Relaxed surfaces of C9Ti12Pt2Au4 (R-3m)

Miller indices refer to the conventional cell with roughly a = 3.0 Å, c = 125.2 Å. A slab's termination, or an adsorbate's site, needn't be the most stable one. Unless it was free, the lattice is the bulk crystal's, which may come from another functional.

A (0001) slab (4 Au, 9 C, 2 Pt and 12 Ti atoms), relaxed in r2SCAN:
27
Lattice="3.0617 0 0 -1.5308 2.6515 0 0 0 53.8961" pbc="T T F"
Au 0 0 7.382
Au 1.531 0.884 9.697
Ti 0 1.768 11.822
C 0 0 12.895
Ti 1.531 0.884 14.241
C 0 1.768 15.444
Ti 0 0 16.651
C 1.531 0.884 17.991
Ti 0 1.768 19.089
Pt 0 0 21.197
Ti 0 1.768 23.3
C 1.531 0.884 24.401
Ti 0 0 25.74
C 0 1.768 26.948
Ti 1.531 0.884 28.156
C 0 0 29.495
Ti 0 1.768 30.596
Pt 1.531 0.884 32.699
Ti 0 1.768 34.807
C 0 0 35.905
Ti 1.531 0.884 37.246
C 0 1.768 38.452
Ti 0 0 39.656
C 1.531 0.884 41.001
Ti 0 1.768 42.074
Au 0 0 44.2
Au 1.531 0.884 46.514

A (0001) slab with F added as an adsorbate (16 Au, 36 C, 1 F, 8 Pt and 48 Ti atoms), relaxed in r2SCAN with the first 56 atoms held:
109
Lattice="6.1233 0 0 -3.0617 5.303 0 0 0 53.8961" pbc="T T F"
Au 0 0 6.132
Au 3.062 0 6.132
Au -1.531 2.651 6.132
Au 1.531 2.651 6.132
Au 1.531 0.884 8.447
Au 4.592 0.884 8.447
Au 0 3.535 8.447
Au 3.062 3.535 8.447
Ti 0 1.768 10.572
Ti 3.062 1.768 10.572
Ti -1.531 4.419 10.572
Ti 1.531 4.419 10.572
C 0 0 11.645
C 3.062 0 11.645
C -1.531 2.651 11.645
C 1.531 2.651 11.645
Ti 1.531 0.884 12.991
Ti 4.592 0.884 12.991
Ti 0 3.535 12.991
Ti 3.062 3.535 12.991
C 0 1.768 14.194
C 3.062 1.768 14.194
C -1.531 4.419 14.194
C 1.531 4.419 14.194
Ti 0 0 15.401
Ti 3.062 0 15.401
Ti -1.531 2.651 15.401
Ti 1.531 2.651 15.401
C 1.531 0.884 16.741
C 4.592 0.884 16.741
C 0 3.535 16.741
C 3.062 3.535 16.741
Ti 0 1.768 17.839
Ti 3.062 1.768 17.839
Ti -1.531 4.419 17.839
Ti 1.531 4.419 17.839
Pt 0 0 19.947
Pt 3.062 0 19.947
Pt -1.531 2.651 19.947
Pt 1.531 2.651 19.947
Ti 0 1.768 22.05
Ti 3.062 1.768 22.05
Ti -1.531 4.419 22.05
Ti 1.531 4.419 22.05
C 1.531 0.884 23.151
C 4.592 0.884 23.151
C 0 3.535 23.151
C 3.062 3.535 23.151
Ti 0 0 24.49
Ti 3.062 0 24.49
Ti -1.531 2.651 24.49
Ti 1.531 2.651 24.49
C 0 1.768 25.698
C 3.062 1.768 25.698
C -1.531 4.419 25.698
C 1.531 4.419 25.698
Ti 1.531 0.884 26.905
Ti 4.593 0.884 26.905
Ti 0 3.535 26.905
Ti 3.062 3.535 26.905
C 0 0 28.245
C 3.062 0 28.245
C -1.531 2.651 28.245
C 1.531 2.652 28.245
Ti 0 1.768 29.345
Ti 3.062 1.768 29.345
Ti -1.531 4.419 29.346
Ti 1.531 4.419 29.345
Pt 1.532 0.885 31.446
Pt 4.594 0.885 31.447
Pt 0.002 3.536 31.446
Pt 3.063 3.536 31.446
Ti 0.003 1.769 33.552
Ti 3.065 1.769 33.552
Ti -1.528 4.421 33.551
Ti 1.534 4.421 33.552
C 0.003 0.002 34.649
C 3.064 0.002 34.649
C -1.528 2.654 34.649
C 1.534 2.653 34.648
Ti 1.534 0.885 35.99
Ti 4.596 0.886 35.991
Ti 0.003 3.537 35.99
Ti 3.065 3.537 35.99
C 0.003 1.769 37.195
C 3.065 1.769 37.195
C -1.528 4.421 37.196
C 1.534 4.421 37.195
Ti 0.004 0.002 38.401
Ti 3.065 0.002 38.401
Ti -1.527 2.654 38.401
Ti 1.534 2.653 38.398
C 1.534 0.886 39.745
C 4.596 0.886 39.748
C 0.004 3.537 39.745
C 3.065 3.537 39.745
Ti 0.008 1.772 40.818
Ti 3.06 1.772 40.818
Ti -1.527 4.421 40.824
Ti 1.534 4.416 40.818
Au 1.533 2.653 42.926
Au -1.528 2.662 42.959
Au -3.051 5.3 42.959
Au -0.005 5.3 42.959
Au 4.595 0.885 45.215
Au 1.533 1.052 45.279
Au 0.147 3.453 45.279
Au 2.92 3.453 45.278
F -1.527 4.421 46.553

A (0001) slab with F added as an adsorbate (16 Au, 36 C, 1 F, 8 Pt and 48 Ti atoms), relaxed in r2SCAN with the first 56 atoms held:
109
Lattice="6.1233 0 0 -3.0617 5.303 0 0 0 53.8961" pbc="T T F"
Au 0 0 6.132
Au 3.062 0 6.132
Au -1.531 2.651 6.132
Au 1.531 2.651 6.132
Au 1.531 0.884 8.447
Au 4.592 0.884 8.447
Au 0 3.535 8.447
Au 3.062 3.535 8.447
Ti 0 1.768 10.572
Ti 3.062 1.768 10.572
Ti -1.531 4.419 10.572
Ti 1.531 4.419 10.572
C 0 0 11.645
C 3.062 0 11.645
C -1.531 2.651 11.645
C 1.531 2.651 11.645
Ti 1.531 0.884 12.991
Ti 4.592 0.884 12.991
Ti 0 3.535 12.991
Ti 3.062 3.535 12.991
C 0 1.768 14.194
C 3.062 1.768 14.194
C -1.531 4.419 14.194
C 1.531 4.419 14.194
Ti 0 0 15.401
Ti 3.062 0 15.401
Ti -1.531 2.651 15.401
Ti 1.531 2.651 15.401
C 1.531 0.884 16.741
C 4.592 0.884 16.741
C 0 3.535 16.741
C 3.062 3.535 16.741
Ti 0 1.768 17.839
Ti 3.062 1.768 17.839
Ti -1.531 4.419 17.839
Ti 1.531 4.419 17.839
Pt 0 0 19.947
Pt 3.062 0 19.947
Pt -1.531 2.651 19.947
Pt 1.531 2.651 19.947
Ti 0 1.768 22.05
Ti 3.062 1.768 22.05
Ti -1.531 4.419 22.05
Ti 1.531 4.419 22.05
C 1.531 0.884 23.151
C 4.592 0.884 23.151
C 0 3.535 23.151
C 3.062 3.535 23.151
Ti 0 0 24.49
Ti 3.062 0 24.49
Ti -1.531 2.651 24.49
Ti 1.531 2.651 24.49
C 0 1.768 25.698
C 3.062 1.768 25.698
C -1.531 4.419 25.698
C 1.531 4.419 25.698
Ti 1.531 0.884 26.904
Ti 4.593 0.884 26.904
Ti 0 3.535 26.904
Ti 3.062 3.535 26.904
C 0 0 28.244
C 3.062 0 28.244
C -1.531 2.651 28.244
C 1.531 2.651 28.244
Ti 0 1.768 29.344
Ti 3.062 1.768 29.344
Ti -1.531 4.419 29.344
Ti 1.531 4.419 29.344
Pt 1.531 0.884 31.445
Pt 4.592 0.884 31.445
Pt 0 3.535 31.444
Pt 3.062 3.535 31.445
Ti 0 1.767 33.549
Ti 3.062 1.768 33.549
Ti -1.531 4.419 33.549
Ti 1.531 4.419 33.549
C 0 0 34.646
C 3.062 0 34.646
C -1.531 2.652 34.646
C 1.531 2.652 34.646
Ti 1.531 0.884 35.987
Ti 4.593 0.884 35.987
Ti 0 3.535 35.986
Ti 3.062 3.535 35.987
C 0 1.767 37.191
C 3.062 1.768 37.191
C -1.531 4.419 37.191
C 1.531 4.419 37.191
Ti 0 0 38.396
Ti 3.062 0 38.395
Ti -1.531 2.651 38.395
Ti 1.531 2.651 38.395
C 1.53 0.883 39.739
C 4.593 0.883 39.739
C 0 3.535 39.737
C 3.062 3.536 39.739
Ti 0 1.77 40.815
Ti 3.062 1.768 40.813
Ti -1.529 4.418 40.815
Ti 1.529 4.418 40.815
Au 3.062 0.007 42.93
Au 1.537 2.648 42.93
Au 4.587 2.648 42.93
Au 0 0 42.974
Au 0 3.535 45.223
Au 1.663 0.96 45.277
Au 4.461 0.96 45.277
Au 3.062 3.383 45.277
F 0 0 46.618

A (0001) slab with F added as an adsorbate (16 Au, 36 C, 1 F, 8 Pt and 48 Ti atoms), relaxed in r2SCAN with the first 56 atoms held:
109
Lattice="6.1233 0 0 -3.0617 5.303 0 0 0 53.8961" pbc="T T F"
Au 0 0 6.132
Au 3.062 0 6.132
Au -1.531 2.651 6.132
Au 1.531 2.651 6.132
Au 1.531 0.884 8.447
Au 4.592 0.884 8.447
Au 0 3.535 8.447
Au 3.062 3.535 8.447
Ti 0 1.768 10.572
Ti 3.062 1.768 10.572
Ti -1.531 4.419 10.572
Ti 1.531 4.419 10.572
C 0 0 11.645
C 3.062 0 11.645
C -1.531 2.651 11.645
C 1.531 2.651 11.645
Ti 1.531 0.884 12.991
Ti 4.592 0.884 12.991
Ti 0 3.535 12.991
Ti 3.062 3.535 12.991
C 0 1.768 14.194
C 3.062 1.768 14.194
C -1.531 4.419 14.194
C 1.531 4.419 14.194
Ti 0 0 15.401
Ti 3.062 0 15.401
Ti -1.531 2.651 15.401
Ti 1.531 2.651 15.401
C 1.531 0.884 16.741
C 4.592 0.884 16.741
C 0 3.535 16.741
C 3.062 3.535 16.741
Ti 0 1.768 17.839
Ti 3.062 1.768 17.839
Ti -1.531 4.419 17.839
Ti 1.531 4.419 17.839
Pt 0 0 19.947
Pt 3.062 0 19.947
Pt -1.531 2.651 19.947
Pt 1.531 2.651 19.947
Ti 0 1.768 22.05
Ti 3.062 1.768 22.05
Ti -1.531 4.419 22.05
Ti 1.531 4.419 22.05
C 1.531 0.884 23.151
C 4.592 0.884 23.151
C 0 3.535 23.151
C 3.062 3.535 23.151
Ti 0 0 24.49
Ti 3.062 0 24.49
Ti -1.531 2.651 24.49
Ti 1.531 2.651 24.49
C 0 1.768 25.698
C 3.062 1.768 25.698
C -1.531 4.419 25.698
C 1.531 4.419 25.698
Ti 1.531 0.884 26.905
Ti 4.592 0.884 26.905
Ti 0 3.535 26.905
Ti 3.062 3.535 26.905
C 0 0 28.245
C 3.062 0 28.245
C -1.531 2.651 28.246
C 1.531 2.652 28.245
Ti 0 1.768 29.345
Ti 3.062 1.768 29.345
Ti -1.531 4.419 29.345
Ti 1.531 4.419 29.345
Pt 1.531 0.884 31.446
Pt 4.592 0.884 31.446
Pt 0 3.535 31.446
Pt 3.062 3.535 31.446
Ti 0 1.768 33.55
Ti 3.062 1.768 33.55
Ti -1.531 4.419 33.55
Ti 1.531 4.419 33.551
C 0 0 34.647
C 3.062 0 34.647
C -1.531 2.651 34.648
C 1.531 2.652 34.647
Ti 1.531 0.884 35.989
Ti 4.592 0.884 35.989
Ti 0 3.535 35.989
Ti 3.062 3.535 35.989
C 0 1.767 37.194
C 3.061 1.767 37.194
C -1.531 4.42 37.194
C 1.531 4.419 37.195
Ti 0.001 0.001 38.399
Ti 3.06 0.001 38.399
Ti 1.531 2.65 38.399
Ti -1.531 2.651 38.404
C 1.531 0.884 39.747
C 4.592 0.883 39.742
C 0 3.535 39.742
C 3.061 3.535 39.742
Ti 0 1.767 40.824
Ti 3.061 1.767 40.824
Ti -1.531 4.419 40.824
Ti 1.531 4.419 40.812
Au 0.017 0.01 42.95
Au 3.045 0.01 42.95
Au 1.531 2.632 42.95
Au -1.531 2.651 42.954
Au 1.531 0.884 45.255
Au 4.592 0.876 45.251
Au 0.007 3.539 45.251
Au 3.055 3.539 45.251
F 1.531 0.884 47.284
